Relaxed surfaces of Zn5S6Na2 (P-4m2)

Miller indices refer to the conventional cell with roughly a = 3.8 Å, c = 17.2 Å. A slab's termination, or an adsorbate's site, needn't be the most stable one. Unless it was free, the lattice is the bulk crystal's, which may come from another functional.

A (100) slab with NaS7Zn6 beyond the crystal's formula (Na5S19Zn16, net moment 0.4 μB), relaxed in r2SCAN+rVV10:
40
Lattice="3.8162 0 0 0 17.1683 0 0 0 26.2687" pbc="T T F"
S 1.908 1.39 7.326
S 1.908 13.091 7.435
Zn 0 0.371 7.909
Zn 0 12.036 8.077
S 0 4.164 9.118
Na 0 7.25 9.074
Zn 1.908 2.838 9.161
Zn 1.908 14.464 9.287
S 0 10.267 9.444
S 0 15.805 9.389
Zn 0 5.2 11.129
S 1.908 6.71 11.089
S 1.908 1.429 11.167
Zn 0 0.085 11.25
Na 1.908 9.446 11.264
Zn 0 11.782 11.307
S 1.908 13.138 11.258
Zn 1.908 2.676 13.134
S 0 4.035 13.134
Na 0 7.351 13.134
S 0 10.309 13.134
Zn 1.908 14.529 13.134
S 0 15.878 13.134
Zn 0 0.085 15.018
Na 1.908 9.446 15.004
Zn 0 11.782 14.962
S 1.908 13.138 15.01
S 1.908 1.429 15.101
Zn 0 5.2 15.14
S 1.908 6.71 15.18
S 0 10.267 16.824
S 0 15.805 16.88
Zn 1.908 14.464 16.982
Zn 1.908 2.838 17.107
S 0 4.164 17.151
Na 0 7.25 17.195
Zn 0 12.036 18.192
Zn 0 0.371 18.36
S 1.908 13.091 18.834
S 1.908 1.39 18.942

A (100) slab with S4Zn4 beyond the crystal's formula (Na12S40Zn34), relaxed in r2SCAN+rVV10:
86
Lattice="7.6325 0 0 0 17.1683 0 0 0 26.2687" pbc="T T F"
S 3.816 3.895 7.083
Na 0 7.597 7.063
S 0 3.959 7.187
S 0 15.865 7.34
S 3.816 15.887 7.321
S 0 10.288 7.536
Zn 1.914 2.944 7.785
Zn 5.719 2.944 7.785
Zn 1.92 14.843 7.902
Zn 5.712 14.843 7.902
Zn 3.816 5.426 8.8
S 1.884 6.692 9.043
S 5.748 6.692 9.043
Zn 0 5.273 9.111
Na 1.894 9.427 9.236
Na 5.738 9.427 9.236
Zn 0 11.624 9.31
Zn 0 17.16 9.26
Zn 3.816 17.157 9.264
S 1.909 1.309 9.365
S 5.724 1.309 9.365
S 1.865 13.132 9.406
S 5.768 13.132 9.406
Zn 3.816 12.167 9.983
S 3.816 4.091 11.085
Na 3.816 7.218 11.079
Na 0 7.407 11.106
Zn 1.939 2.748 11.231
Zn 5.694 2.748 11.231
S 0 4.034 11.159
S 3.816 10.291 11.222
S 3.816 15.844 11.242
S 0 10.311 11.279
Zn 1.884 14.535 11.305
Zn 5.749 14.535 11.305
S 0 15.876 11.256
Zn 0 0.103 13.134
Zn 3.816 0.053 13.134
S 1.923 1.4 13.134
S 5.71 1.4 13.134
Zn 3.816 5.204 13.134
Zn 0 5.283 13.134
S 1.917 6.687 13.134
S 5.715 6.687 13.134
Na 1.879 9.427 13.134
Na 5.753 9.427 13.134
Zn 0 11.721 13.134
Zn 3.816 11.762 13.134
S 1.909 13.106 13.134
S 5.723 13.106 13.134
Zn 1.939 2.748 15.037
Zn 5.694 2.748 15.037
S 0 10.311 14.989
S 3.816 10.291 15.047
Zn 1.884 14.535 14.964
Zn 5.749 14.535 14.964
S 3.816 15.844 15.027
S 0 15.876 15.012
S 0 4.034 15.11
S 3.816 4.091 15.184
Na 3.816 7.218 15.19
Na 0 7.407 15.163
Zn 3.816 12.167 16.286
S 1.909 1.309 16.903
S 5.724 1.309 16.903
S 1.865 13.132 16.863
S 5.768 13.132 16.863
Na 1.894 9.427 17.033
Na 5.738 9.427 17.033
Zn 0 11.624 16.959
Zn 0 17.16 17.009
Zn 3.816 17.157 17.005
Zn 0 5.273 17.158
S 1.884 6.692 17.226
S 5.748 6.692 17.226
Zn 3.816 5.426 17.468
Zn 1.92 14.843 18.367
Zn 5.712 14.843 18.367
Zn 1.914 2.944 18.483
Zn 5.719 2.944 18.483
S 0 10.288 18.733
S 0 15.865 18.929
S 3.816 15.887 18.947
S 0 3.959 19.082
S 3.816 3.895 19.186
Na 0 7.597 19.206

A (100) slab with NaS9Zn8 beyond the crystal's formula (Na5S21Zn18), relaxed in r2SCAN+rVV10:
44
Lattice="3.8162 0 0 0 17.1683 0 0 0 30.0849" pbc="T T F"
S 0 15.848 7.411
Zn 1.908 14.887 8.011
Zn 0 0.133 9.272
S 1.908 1.382 9.296
S 1.908 13.066 9.435
Zn 0 11.98 10.049
S 0 4.145 11.032
Na 0 7.192 10.97
Zn 1.908 2.801 11.085
S 0 15.852 11.25
S 0 10.234 11.367
Zn 1.908 14.564 11.373
Zn 0 5.18 13.039
S 1.908 6.691 12.995
Zn 0 0.1 13.118
S 1.908 1.426 13.086
Na 1.908 9.421 13.162
Zn 0 11.749 13.227
S 1.908 13.117 13.193
Zn 1.908 2.67 15.042
S 0 4.026 15.042
Na 0 7.326 15.042
S 0 10.282 15.042
Zn 1.908 14.561 15.042
S 0 15.897 15.042
Na 1.908 9.421 16.923
Zn 0 11.749 16.858
S 1.908 13.117 16.892
Zn 0 0.1 16.967
S 1.908 1.426 16.999
Zn 0 5.18 17.046
S 1.908 6.691 17.09
S 0 10.234 18.718
Zn 1.908 14.564 18.712
S 0 15.852 18.835
Zn 1.908 2.801 19
S 0 4.145 19.053
Na 0 7.192 19.115
Zn 0 11.98 20.036
S 1.908 13.066 20.65
Zn 0 0.133 20.813
S 1.908 1.382 20.789
Zn 1.908 14.887 22.074
S 0 15.848 22.674

A (100) slab with Na2S4Zn4 beyond the crystal's formula (Na14S40Zn34), relaxed in r2SCAN+rVV10:
88
Lattice="7.6325 0 0 0 17.1683 0 0 0 26.2687" pbc="T T F"
Na 3.816 6.874 6.952
S 0 4.032 7.165
S 3.816 4.011 7.217
Na 0 7.656 7.217
S 0 15.916 7.299
S 3.816 15.916 7.302
S 0 10.26 7.515
Zn 1.886 2.973 7.794
Zn 5.747 2.973 7.794
Zn 1.908 14.852 7.883
Zn 5.724 14.852 7.883
Zn 0 5.288 9.143
S 1.936 6.686 9.059
S 5.697 6.686 9.059
Zn 3.816 5.225 9.247
Zn 0 11.706 9.244
S 1.906 1.333 9.342
S 5.726 1.333 9.342
Na 1.934 9.561 9.252
Na 5.698 9.561 9.252
Zn 0 17.134 9.253
Zn 3.816 17.137 9.257
S 1.891 13.136 9.355
S 5.741 13.136 9.355
Zn 3.816 11.83 9.456
Na 3.816 7.524 11.135
Na 0 7.551 11.11
Zn 1.889 2.686 11.249
Zn 5.743 2.686 11.249
S 3.816 4.009 11.213
S 0 4.055 11.168
S 0 15.86 11.223
S 3.816 15.85 11.22
S 3.816 10.338 11.255
S 0 10.374 11.254
Zn 1.901 14.487 11.257
Zn 5.731 14.487 11.257
Zn 0 0 13.134
Zn 3.816 -0.001 13.134
S 1.905 1.355 13.134
S 5.728 1.355 13.134
Zn 0 5.34 13.134
Zn 3.816 5.341 13.134
S 1.908 6.741 13.134
S 5.724 6.741 13.134
Na 1.881 9.559 13.134
Na 5.752 9.559 13.134
Zn 0 11.786 13.134
Zn 3.816 11.785 13.134
S 1.912 13.146 13.134
S 5.72 13.146 13.134
Zn 1.889 2.686 15.019
Zn 5.743 2.686 15.019
S 3.816 10.338 15.014
S 0 10.374 15.015
Zn 1.901 14.487 15.012
Zn 5.731 14.487 15.012
S 0 15.86 15.046
S 3.816 15.85 15.049
S 3.816 4.009 15.056
S 0 4.055 15.101
Na 3.816 7.524 15.134
Na 0 7.551 15.158
Zn 3.816 11.83 16.812
S 1.906 1.333 16.927
S 5.726 1.333 16.927
S 1.891 13.136 16.913
S 5.741 13.136 16.913
Zn 3.816 5.225 17.022
Na 1.934 9.561 17.017
Na 5.698 9.561 17.017
Zn 0 11.706 17.024
Zn 0 17.134 17.015
Zn 3.816 17.137 17.011
Zn 0 5.288 17.126
S 1.936 6.686 17.209
S 5.697 6.686 17.209
Zn 1.908 14.852 18.386
Zn 5.724 14.852 18.386
Zn 1.886 2.973 18.474
Zn 5.747 2.973 18.474
S 0 10.26 18.753
S 0 15.916 18.97
S 3.816 15.916 18.966
S 0 4.032 19.104
S 3.816 4.011 19.052
Na 0 7.656 19.052
Na 3.816 6.874 19.317

A (100) slab with Na2S4Zn4 beyond the crystal's formula (Na14S40Zn34, net moment 1.9 μB), relaxed in r2SCAN+rVV10:
88
Lattice="7.6325 0 0 0 17.1683 0 0 0 26.2687" pbc="T T F"
Na 3.816 6.881 6.962
S 0 4.041 7.175
S 3.816 4.017 7.224
Na 0 7.655 7.229
S 0 15.912 7.301
S 3.816 15.91 7.305
S 0 10.251 7.522
Zn 1.886 2.979 7.803
Zn 5.747 2.979 7.803
Zn 1.907 14.843 7.884
Zn 5.725 14.843 7.884
S 1.937 6.69 9.069
S 5.695 6.69 9.069
Zn 0 5.294 9.155
Zn 0 11.709 9.242
S 1.906 1.333 9.342
S 5.726 1.333 9.342
Zn 3.816 5.229 9.258
Na 1.94 9.574 9.268
Na 5.693 9.574 9.268
Zn 0 17.13 9.254
Zn 3.816 17.133 9.256
Zn 3.816 11.8 9.377
S 1.89 13.133 9.36
S 5.742 13.133 9.36
Na 3.816 7.538 11.144
Na 0 7.565 11.113
S 3.816 4.005 11.217
S 0 4.052 11.171
S 0 15.855 11.222
S 3.816 15.85 11.219
Zn 1.889 2.682 11.251
Zn 5.744 2.682 11.251
S 3.816 10.337 11.265
S 0 10.376 11.257
Zn 1.904 14.48 11.254
Zn 5.729 14.48 11.254
S 1.903 1.35 13.134
S 5.729 1.35 13.134
Zn 0 5.343 13.134
Zn 3.816 5.343 13.134
S 1.908 6.74 13.134
S 5.725 6.74 13.134
Na 1.887 9.567 13.134
Na 5.745 9.567 13.134
Zn 0 11.787 13.134
Zn 3.816 11.793 13.134
S 1.911 13.148 13.134
S 5.721 13.148 13.134
Zn 0 17.161 13.134
Zn 3.816 17.162 13.134
Zn 1.889 2.682 15.018
Zn 5.744 2.682 15.018
S 3.816 10.337 15.003
S 0 10.376 15.011
Zn 1.904 14.48 15.015
Zn 5.729 14.48 15.015
S 0 15.855 15.047
S 3.816 15.85 15.049
S 3.816 4.005 15.052
S 0 4.052 15.098
Na 3.816 7.538 15.124
Na 0 7.565 15.156
S 1.906 1.333 16.927
S 5.726 1.333 16.927
Zn 3.816 11.8 16.891
S 1.89 13.133 16.909
S 5.742 13.133 16.909
Zn 3.816 5.229 17.011
Na 1.94 9.574 17.001
Na 5.693 9.574 17.001
Zn 0 11.709 17.027
Zn 0 17.13 17.015
Zn 3.816 17.133 17.013
Zn 0 5.294 17.114
S 1.937 6.69 17.199
S 5.695 6.69 17.199
Zn 1.907 14.843 18.385
Zn 5.725 14.843 18.385
Zn 1.886 2.979 18.466
Zn 5.747 2.979 18.466
S 0 10.251 18.747
S 3.816 4.017 19.045
Na 0 7.655 19.039
S 0 15.912 18.967
S 3.816 15.91 18.964
S 0 4.041 19.094
Na 3.816 6.881 19.307

A (100) slab with NaS3Zn3 beyond the crystal's formula (Na7S21Zn18, net moment 0.7 μB), relaxed in r2SCAN+rVV10:
46
Lattice="3.8162 0 0 0 17.1683 0 0 0 26.2687" pbc="T T F"
S 1.908 6.663 7.109
Na 1.908 9.582 7.229
S 1.908 1.344 7.26
S 1.908 13.168 7.353
Zn 0 5.494 7.476
Zn 0 0.298 7.835
Zn 0 12.086 7.93
Zn 1.908 2.612 9.196
S 0 3.964 9.216
Na 0 7.588 9.255
Zn 1.908 14.451 9.264
S 0 10.317 9.371
S 0 15.793 9.37
S 1.908 1.357 11.204
Zn 0 5.265 11.156
S 1.908 6.707 11.153
S 1.908 13.134 11.232
Zn 0 0.007 11.255
Na 1.908 9.529 11.255
Zn 0 11.8 11.292
Zn 1.908 2.671 13.134
S 0 4.014 13.134
Na 0 7.439 13.134
S 0 10.326 13.134
Zn 1.908 14.48 13.134
S 0 15.821 13.134
Zn 0 0.007 15.014
Na 1.908 9.529 15.014
Zn 0 11.8 14.976
S 1.908 13.134 15.037
S 1.908 1.357 15.065
Zn 0 5.265 15.113
S 1.908 6.707 15.115
S 0 10.317 16.897
S 0 15.793 16.899
Na 0 7.588 17.013
Zn 1.908 14.451 17.004
Zn 1.908 2.612 17.073
S 0 3.964 17.052
Zn 0 12.086 18.339
Zn 0 0.298 18.433
Zn 0 5.494 18.793
S 1.908 13.168 18.915
S 1.908 1.344 19.008
Na 1.908 9.582 19.039
S 1.908 6.663 19.16

A (100) slab with S14Zn14 beyond the crystal's formula (Na8S38Zn34), relaxed in r2SCAN+rVV10:
80
Lattice="7.6325 0 0 0 17.1683 0 0 0 26.2687" pbc="T T F"
S 0 3.821 6.966
S 3.816 3.821 6.966
S 0.015 15.858 7.339
S 3.801 15.858 7.339
Zn 1.908 2.984 7.796
Zn 5.724 2.974 7.79
Zn 1.908 14.849 7.937
Zn 5.724 14.905 7.907
Zn 3.861 5.708 8.23
Zn 7.588 5.708 8.23
S 5.724 6.87 8.738
S 1.908 6.767 8.797
Zn 0.003 0.046 9.253
Zn 3.813 0.046 9.253
S 1.908 1.322 9.364
S 5.724 1.314 9.362
Na 1.908 9.351 9.385
S 1.908 13.038 9.366
S 5.724 13.124 9.373
Zn 3.863 12.022 10.031
Zn 7.586 12.022 10.031
Na 3.913 6.944 10.918
Na 7.536 6.944 10.918
S 3.819 4.041 11.092
S 7.629 4.041 11.092
S 0.005 15.837 11.229
S 3.811 15.837 11.229
Zn 1.908 2.8 11.258
Zn 5.724 2.791 11.266
S 3.823 10.232 11.287
S 7.625 10.232 11.287
Zn 1.908 14.548 11.322
Zn 5.724 14.562 11.346
Zn 0.008 0.09 13.134
Zn 3.808 0.09 13.134
S 5.724 1.35 13.134
S 1.908 1.368 13.134
Zn 0.019 5.119 13.134
Zn 3.797 5.119 13.134
S 1.908 6.608 13.134
S 5.724 6.586 13.134
Na 1.908 9.246 13.134
Na 5.724 9.241 13.134
Zn 0.028 11.675 13.134
Zn 3.789 11.675 13.134
S 1.908 13.094 13.134
S 5.724 13.066 13.134
Zn 1.908 14.548 14.947
Zn 5.724 14.562 14.923
Zn 1.908 2.8 15.011
Zn 5.724 2.791 15.003
S 3.823 10.232 14.982
S 7.625 10.232 14.982
S 0.005 15.837 15.04
S 3.811 15.837 15.04
S 3.819 4.041 15.177
S 7.629 4.041 15.177
Na 3.913 6.944 15.351
Na 7.536 6.944 15.351
Zn 3.863 12.022 16.238
Zn 7.586 12.022 16.238
S 1.908 1.322 16.904
S 5.724 1.314 16.907
Na 1.908 9.351 16.883
S 1.908 13.038 16.902
S 5.724 13.124 16.896
Zn 0.003 0.046 17.016
Zn 3.813 0.046 17.016
S 1.908 6.767 17.472
S 5.724 6.87 17.531
Zn 3.861 5.708 18.039
Zn 7.588 5.708 18.039
Zn 1.908 14.849 18.332
Zn 5.724 14.905 18.361
Zn 1.908 2.984 18.473
Zn 5.724 2.974 18.479
S 0.015 15.858 18.929
S 3.801 15.858 18.929
S 0 3.821 19.303
S 3.816 3.821 19.303
